Relaxed surfaces of ZrLu2N3 (P63/mmc)

Miller indices refer to the conventional cell with roughly a = 3.3 Å, c = 16.6 Å. A slab's termination, or an adsorbate's site, needn't be the most stable one. Unless it was free, the lattice is the bulk crystal's, which may come from another functional.

A (10-10) slab (16 Lu, 24 N and 8 Zr atoms, net moment 0.5 μB), relaxed in r2SCAN:
48
Lattice="3.2831 0 0 0 16.4878 0 0 0 29.4472" pbc="T T F"
Zr 0 12.366 7.976
N 1.642 10.985 8.582
N 1.642 13.747 8.582
Lu 0 9.641 9.58
Lu 0 15.091 9.58
N 1.642 8.281 10.483
N 1.642 16.451 10.483
Zr 1.642 12.366 10.56
Lu 0 1.298 11.415
Lu 0 6.946 11.415
N 0 10.955 11.436
N 0 13.777 11.436
N 1.642 2.691 12.381
N 1.642 5.553 12.381
Lu 1.642 9.64 12.39
Lu 1.642 15.092 12.39
Zr 0 4.122 13.135
N 0 0.022 13.28
N 0 8.222 13.28
Zr 0 12.366 13.335
Lu 1.642 1.388 14.244
Lu 1.642 6.856 14.244
N 1.642 11.011 14.309
N 1.642 13.721 14.309
N 0 2.767 15.138
N 0 5.477 15.138
Lu 0 9.632 15.204
Lu 0 15.1 15.204
Zr 1.642 4.122 16.112
N 1.642 8.266 16.168
N 1.642 16.466 16.168
Zr 1.642 12.366 16.312
Lu 0 1.396 17.057
Lu 0 6.848 17.057
N 0 10.935 17.066
N 0 13.796 17.066
N 1.642 2.711 18.011
N 1.642 5.533 18.011
Lu 1.642 9.542 18.032
Lu 1.642 15.19 18.032
Zr 0 4.122 18.887
N 0 0.037 18.964
N 0 8.207 18.964
Lu 1.642 1.397 19.867
Lu 1.642 6.847 19.867
N 0 2.741 20.865
N 0 5.503 20.865
Zr 1.642 4.122 21.471

A (10-14) slab (32 Lu, 48 N and 16 Zr atoms), relaxed in r2SCAN:
96
Lattice="3.2831 0 0 0 20.0186 0 0 0 33.1539" pbc="T T F"
Lu 0 14.298 7.761
N 1.642 19.655 7.884
N 0 3.119 8.411
Lu 1.642 4.739 8.396
N 0 6.449 8.392
Lu 1.642 8.023 8.431
N 0 9.873 8.447
Zr 1.642 1.448 8.535
N 0 16.25 8.5
Zr 1.642 11.323 8.551
Lu 0 18.55 8.83
N 1.642 13.656 9.129
Lu 1.642 15.902 9.931
N 0 0.967 10.056
N 1.642 4.698 10.657
Lu 0 6.346 10.749
N 1.642 8.031 10.672
N 1.642 11.363 10.715
N 1.642 18.054 10.698
Zr 0 3.06 10.803
Lu 0 9.67 10.797
Zr 0 13.073 10.77
Lu 1.642 0.165 11.482
N 0 15.234 11.564
Lu 0 17.46 12.237
N 1.642 2.463 12.291
Zr 1.642 4.661 13.1
N 0 6.33 13.058
Lu 1.642 7.954 13.11
N 0 9.647 13.063
Lu 1.642 11.322 13.092
N 0 12.965 13.076
Zr 1.642 14.661 13.058
N 0 19.661 13.058
N 1.642 16.861 13.839
Lu 0 1.842 13.853
N 0 4.054 14.636
Lu 1.642 19.06 14.616
N 1.642 1.254 15.403
Zr 0 6.26 15.414
N 1.642 7.939 15.416
Lu 0 9.593 15.425
N 1.642 11.264 15.406
Lu 0 12.941 15.406
N 1.642 14.603 15.408
Zr 0 16.279 15.403
Lu 1.642 3.471 16.189
N 0 18.471 16.171
Lu 0 0.656 16.965
N 1.642 5.675 16.983
N 0 9.543 17.746
Lu 1.642 11.205 17.748
N 0 12.882 17.747
Lu 1.642 14.553 17.729
N 0 16.207 17.738
Zr 1.642 17.885 17.74
N 0 2.873 17.752
Zr 1.642 7.867 17.751
N 1.642 0.073 18.519
Lu 0 5.086 18.538
Lu 1.642 2.285 19.301
N 0 7.285 19.315
Lu 0 16.191 20.045
N 1.642 4.485 20.096
Zr 0 9.485 20.096
N 1.642 11.181 20.077
Lu 0 12.824 20.061
N 1.642 14.499 20.091
N 1.642 17.816 20.096
Zr 0 19.485 20.054
N 0 1.664 20.864
Lu 1.642 6.686 20.917
N 1.642 8.912 21.59
Lu 0 3.962 21.671
Zr 1.642 1.067 22.351
Zr 1.642 11.073 22.384
N 0 12.782 22.439
Lu 1.642 14.476 22.358
Lu 1.642 17.799 22.406
N 0 6.091 22.456
N 0 16.114 22.482
N 0 19.448 22.497
N 1.642 3.159 23.098
Lu 0 8.243 23.223
N 0 10.49 24.024
Lu 1.642 5.596 24.321
Zr 0 2.678 24.619
Zr 0 12.822 24.603
N 1.642 1.007 24.742
N 1.642 7.896 24.654
N 1.642 14.273 24.707
Lu 0 16.122 24.723
N 1.642 17.696 24.762
Lu 0 19.406 24.757
N 0 4.49 25.268
Lu 1.642 9.848 25.393
